Relaxed surfaces of WGa4 (Im-3m)

Miller indices refer to the conventional cell with roughly a = 5.8 Å. A slab's termination, or an adsorbate's site, needn't be the most stable one. Unless it was free, the lattice is the bulk crystal's, which may come from another functional.

A (110) slab (12 Ga and 3 W atoms), relaxed in RPBE:
15
Lattice="5.1526 0 0 -1.7175 4.8579 0 0 0 27.3613" pbc="T T F"
Ga 1.829 2.586 8.363
W 0.113 0.16 9.493
Ga 2.69 0.162 9.465
Ga -0.744 2.59 9.465
Ga 0.956 1.351 11.589
Ga 2.708 3.83 11.591
Ga 2.689 0.16 13.681
Ga -0.745 2.588 13.681
W 1.831 2.59 13.681
Ga 0.956 1.351 15.772
Ga 2.708 3.83 15.77
W 0.113 0.16 17.869
Ga 2.69 0.162 17.897
Ga -0.744 2.59 17.897
Ga 1.829 2.586 18.998

A (110) slab with H added as an adsorbate (36 Ga, 1 H and 9 W atoms), relaxed in RPBE with the first 27 atoms held:
46
Lattice="-6.8701 4.8579 0 -1.7175 -9.7159 0 0 0 27.3613" pbc="T T F"
Ga -5.041 -7.129 7.113
Ga -6.759 -2.272 7.113
Ga -1.606 -2.272 7.113
Ga -2.462 -7.125 8.215
W -8.475 -4.698 8.243
Ga -5.897 -4.696 8.215
W -3.322 -4.698 8.243
Ga -4.179 -2.268 8.215
Ga -7.615 0.162 8.215
W -5.039 0.16 8.243
Ga -2.462 0.162 8.215
Ga -5.897 2.59 8.215
Ga -4.162 -5.885 10.341
Ga -7.632 -3.506 10.339
Ga -2.479 -3.506 10.339
Ga -5.879 -1.028 10.341
Ga -0.727 -1.028 10.341
Ga -4.197 1.351 10.339
W -5.039 -7.126 12.431
Ga -2.463 -7.128 12.431
Ga -5.899 -4.698 12.431
W -6.757 -2.268 12.431
Ga -4.18 -2.27 12.431
W -1.604 -2.268 12.431
Ga -7.617 0.16 12.431
Ga -2.464 0.16 12.431
Ga -5.898 2.588 12.431
Ga -4.169 -5.896 14.525
Ga -7.611 -3.477 14.537
Ga -2.487 -3.517 14.499
Ga -0.748 -1.058 14.535
Ga -5.873 -1.018 14.498
Ga -4.19 1.361 14.526
W -3.315 -4.688 16.609
Ga -4.182 -2.269 16.587
Ga -7.615 0.159 16.587
W -5.045 0.152 16.609
Ga -2.463 -7.125 16.688
W -8.474 -4.697 16.707
Ga -5.896 -4.697 16.688
Ga -2.464 0.158 16.687
Ga -5.9 2.588 16.687
Ga -1.675 -2.369 17.679
Ga -6.689 -2.173 17.682
Ga -5.042 -7.13 17.761
H -8.474 -4.697 18.462

A (110) slab with H added as an adsorbate (36 Ga, 1 H and 9 W atoms), relaxed in RPBE with the first 27 atoms held:
46
Lattice="-6.8701 4.8579 0 -1.7175 -9.7159 0 0 0 27.3613" pbc="T T F"
Ga -5.041 -7.129 7.113
Ga -6.759 -2.272 7.113
Ga -1.606 -2.272 7.113
Ga -2.462 -7.125 8.215
W -8.475 -4.698 8.243
Ga -5.897 -4.696 8.215
W -3.322 -4.698 8.243
Ga -4.179 -2.268 8.215
Ga -7.615 0.162 8.215
W -5.039 0.16 8.243
Ga -2.462 0.162 8.215
Ga -5.897 2.59 8.215
Ga -4.162 -5.885 10.341
Ga -7.632 -3.506 10.339
Ga -2.479 -3.506 10.339
Ga -5.879 -1.028 10.341
Ga -0.727 -1.028 10.341
Ga -4.197 1.351 10.339
W -5.039 -7.126 12.431
Ga -2.463 -7.128 12.431
Ga -5.899 -4.698 12.431
W -6.757 -2.268 12.431
Ga -4.18 -2.27 12.431
W -1.604 -2.268 12.431
Ga -7.617 0.16 12.431
Ga -2.464 0.16 12.431
Ga -5.898 2.588 12.431
Ga -4.149 -5.904 14.514
Ga -7.621 -3.482 14.527
Ga -2.492 -3.511 14.51
Ga -5.88 -1.018 14.511
Ga -0.749 -1.048 14.527
Ga -4.177 1.343 14.512
W -3.331 -4.702 16.611
Ga -5.891 -4.621 16.604
Ga -4.198 -2.268 16.615
Ga -7.622 0.192 16.613
W -5.036 0.174 16.609
Ga -5.954 2.564 16.598
Ga -2.42 -7.121 16.702
W -8.461 -4.705 16.665
Ga -2.452 0.135 16.701
Ga -5.038 -7.11 17.611
Ga -1.724 -2.356 17.786
Ga -6.699 -2.1 17.784
H -7.693 -5.238 18.154

A (110) slab with H added as an adsorbate (36 Ga, 1 H and 9 W atoms), relaxed in RPBE with the first 27 atoms held:
46
Lattice="-6.8701 4.8579 0 -1.7175 -9.7159 0 0 0 27.3613" pbc="T T F"
Ga -5.041 -7.129 7.113
Ga -6.759 -2.272 7.113
Ga -1.606 -2.272 7.113
Ga -2.462 -7.125 8.215
W -8.475 -4.698 8.243
Ga -5.897 -4.696 8.215
W -3.322 -4.698 8.243
Ga -4.179 -2.268 8.215
Ga -7.615 0.162 8.215
W -5.039 0.16 8.243
Ga -2.462 0.162 8.215
Ga -5.897 2.59 8.215
Ga -4.162 -5.885 10.341
Ga -7.632 -3.506 10.339
Ga -2.479 -3.506 10.339
Ga -5.879 -1.028 10.341
Ga -0.727 -1.028 10.341
Ga -4.197 1.351 10.339
W -5.039 -7.126 12.431
Ga -2.463 -7.128 12.431
Ga -5.899 -4.698 12.431
W -6.757 -2.268 12.431
Ga -4.18 -2.27 12.431
W -1.604 -2.268 12.431
Ga -7.617 0.16 12.431
Ga -2.464 0.16 12.431
Ga -5.898 2.588 12.431
Ga -4.156 -5.881 14.526
Ga -7.655 -3.541 14.535
Ga -2.479 -3.509 14.525
Ga -5.886 -1.041 14.53
Ga -0.723 -1.026 14.477
Ga -4.182 1.368 14.461
W -8.539 -4.797 16.604
W -4.983 0.232 16.623
W -3.317 -4.7 16.651
Ga -2.465 0.17 16.699
Ga -5.882 2.585 16.695
Ga -2.24 -7.149 16.808
Ga -5.987 -4.498 16.803
Ga -4.374 -2.263 16.767
Ga -7.54 -0.024 16.762
Ga -4.909 -6.947 17.34
Ga -1.701 -2.413 17.355
Ga -5.304 -0.206 18.999
H -5.529 -0.514 20.535

A (110) slab (36 Ga and 9 W atoms), relaxed in RPBE with the first 27 atoms held:
45
Lattice="-6.8701 4.8579 0 -1.7175 -9.7159 0 0 0 27.3613" pbc="T T F"
Ga -5.041 -7.129 7.113
Ga -6.759 -2.272 7.113
Ga -1.606 -2.272 7.113
Ga -2.462 -7.125 8.215
W -8.475 -4.698 8.243
Ga -5.897 -4.696 8.215
W -3.322 -4.698 8.243
Ga -4.179 -2.268 8.215
Ga -7.615 0.162 8.215
W -5.039 0.16 8.243
Ga -2.462 0.162 8.215
Ga -5.897 2.59 8.215
Ga -4.162 -5.885 10.341
Ga -7.632 -3.506 10.339
Ga -2.479 -3.506 10.339
Ga -5.879 -1.028 10.341
Ga -0.727 -1.028 10.341
Ga -4.197 1.351 10.339
W -5.039 -7.126 12.431
Ga -2.463 -7.128 12.431
Ga -5.899 -4.698 12.431
W -6.757 -2.268 12.431
Ga -4.18 -2.27 12.431
W -1.604 -2.268 12.431
Ga -7.617 0.16 12.431
Ga -2.464 0.16 12.431
Ga -5.898 2.588 12.431
Ga -4.163 -5.885 14.517
Ga -7.637 -3.509 14.519
Ga -2.483 -3.507 14.521
Ga -5.882 -1.027 14.52
Ga -0.728 -1.025 14.518
Ga -4.2 1.349 14.517
Ga -2.466 -7.126 16.627
W -8.481 -4.697 16.616
Ga -5.905 -4.694 16.623
W -3.329 -4.698 16.614
Ga -4.185 -2.266 16.632
Ga -7.62 0.162 16.632
W -5.043 0.165 16.614
Ga -2.467 0.16 16.625
Ga -5.905 2.591 16.62
Ga -5.044 -7.125 17.794
Ga -6.763 -2.269 17.823
Ga -1.606 -2.263 17.818

A (110) slab with OH added as an adsorbate (36 Ga, 1 H, 1 O and 9 W atoms), relaxed in RPBE with the first 27 atoms held:
47
Lattice="-6.8701 4.8579 0 -1.7175 -9.7159 0 0 0 27.3613" pbc="T T F"
Ga -5.041 -7.129 7.113
Ga -6.759 -2.272 7.113
Ga -1.606 -2.272 7.113
Ga -2.462 -7.125 8.215
W -8.475 -4.698 8.243
Ga -5.897 -4.696 8.215
W -3.322 -4.698 8.243
Ga -4.179 -2.268 8.215
Ga -7.615 0.162 8.215
W -5.039 0.16 8.243
Ga -2.462 0.162 8.215
Ga -5.897 2.59 8.215
Ga -4.162 -5.885 10.341
Ga -7.632 -3.506 10.339
Ga -2.479 -3.506 10.339
Ga -5.879 -1.028 10.341
Ga -0.727 -1.028 10.341
Ga -4.197 1.351 10.339
W -5.039 -7.126 12.431
Ga -2.463 -7.128 12.431
Ga -5.899 -4.698 12.431
W -6.757 -2.268 12.431
Ga -4.18 -2.27 12.431
W -1.604 -2.268 12.431
Ga -7.617 0.16 12.431
Ga -2.464 0.16 12.431
Ga -5.898 2.588 12.431
Ga -4.162 -5.886 14.525
Ga -7.63 -3.503 14.528
Ga -2.485 -3.515 14.521
Ga -5.857 -0.996 14.536
Ga -0.732 -1.035 14.455
Ga -4.2 1.347 14.481
W -8.531 -4.778 16.622
W -3.32 -4.695 16.649
W -4.973 0.254 16.608
Ga -2.265 -7.133 16.737
Ga -5.97 -4.513 16.737
Ga -2.463 0.168 16.708
Ga -5.891 2.592 16.708
Ga -4.403 -2.245 16.822
Ga -7.519 -0.041 16.822
Ga -1.726 -2.441 17.285
Ga -4.924 -6.963 17.384
Ga -8.305 -4.458 19.043
O -8.215 -4.331 20.85
H -7.689 -3.587 21.184
